Relaxed surfaces of Hf4CoBi2 (I4/mcm)

Miller indices refer to the conventional cell with roughly a = 11.0 Å, c = 5.2 Å. A slab's termination, or an adsorbate's site, needn't be the most stable one. Unless it was free, the lattice is the bulk crystal's, which may come from another functional.

A (110) slab (4 Bi, 2 Co and 8 Hf atoms), relaxed in RPBE:
14
Lattice="5.2094 0 0 2.6047 7.9127 0 0 0 22.9127" pbc="T T F"
Bi 5.209 1.299 7.452
Hf 2.605 0.784 9.204
Hf 2.605 6.987 9.396
Bi 2.605 3.965 9.554
Hf 5.209 2.152 10.481
Hf 5.209 5.683 10.648
Co 1.306 0 11.456
Co 3.904 0 11.456
Hf 2.605 2.23 12.264
Hf 2.605 5.76 12.432
Bi 5.209 3.948 13.358
Hf 5.209 0.926 13.516
Hf 5.209 7.129 13.708
Bi 2.605 6.614 15.46

A (110) slab with N added as an adsorbate (4 Bi, 2 Co, 8 Hf and 1 N atoms), relaxed in RPBE with the first 8 atoms held:
15
Lattice="5.2094 0 0 2.6047 7.9127 0 0 0 22.9127" pbc="T T F"
Bi 5.209 1.299 6.202
Hf 2.605 0.784 7.954
Hf 2.605 6.987 8.146
Bi 2.605 3.965 8.304
Hf 5.209 2.152 9.231
Hf 5.209 5.683 9.398
Co 1.306 0 10.206
Co 3.904 0 10.206
Hf 2.581 2.296 11.089
Hf 2.617 5.86 11.176
Bi 5.286 4.017 12.066
Hf 5.111 0.994 12.381
Hf 5.198 7.156 12.634
N 3.036 1.219 12.752
Bi 2.651 6.51 14.224

A (110) slab with N added as an adsorbate (4 Bi, 2 Co, 8 Hf and 1 N atoms), relaxed in RPBE with the first 8 atoms held:
15
Lattice="5.2094 0 0 2.6047 7.9127 0 0 0 22.9127" pbc="T T F"
Bi 5.209 1.299 6.202
Hf 2.605 0.784 7.954
Hf 2.605 6.987 8.146
Bi 2.605 3.965 8.304
Hf 5.209 2.152 9.231
Hf 5.209 5.683 9.398
Co 1.306 0 10.206
Co 3.904 0 10.206
Hf 2.605 2.334 11.109
Hf 2.605 5.881 11.19
Bi 5.209 4.005 12.056
Hf 5.209 0.993 12.355
Hf 5.209 7.162 12.69
N 2.605 1.236 12.782
Bi 2.605 6.507 14.224

A (110) slab with O added as an adsorbate (4 Bi, 2 Co, 8 Hf and 1 O atoms), relaxed in r2SCAN with the first 8 atoms held:
15
Lattice="5.154 0 0 2.577 7.7917 0 0 0 22.7917" pbc="T T F"
Bi 2.577 6.506 6.195
Hf 5.154 7.025 7.894
Hf 5.154 0.913 8.099
Bi 5.154 3.891 8.313
Hf 2.577 5.685 9.181
Hf 2.577 2.167 9.325
Co 1.285 0 10.146
Co 3.869 0 10.146
Hf 5.12 5.546 11.005
Hf 5.154 2.05 11.106
Bi 2.621 3.844 11.948
Hf 2.447 6.817 12.214
Hf 2.548 0.719 12.491
O 5.496 6.522 12.751
Bi 5.185 1.313 14.088

A (110) slab with O added as an adsorbate (4 Bi, 2 Co, 8 Hf and 1 O atoms), relaxed in r2SCAN with the first 8 atoms held:
15
Lattice="5.154 0 0 2.577 7.7917 0 0 0 22.7917" pbc="T T F"
Bi 2.577 6.506 6.195
Hf 5.154 7.025 7.894
Hf 5.154 0.913 8.099
Bi 5.154 3.891 8.313
Hf 2.577 5.685 9.181
Hf 2.577 2.167 9.325
Co 1.285 0 10.146
Co 3.869 0 10.146
Hf 5.154 5.53 11.011
Hf 5.154 2.031 11.131
Bi 2.577 3.841 11.943
Hf 2.577 6.793 12.211
Hf 2.577 0.701 12.518
O 5.154 6.513 12.762
Bi 5.154 1.301 14.094
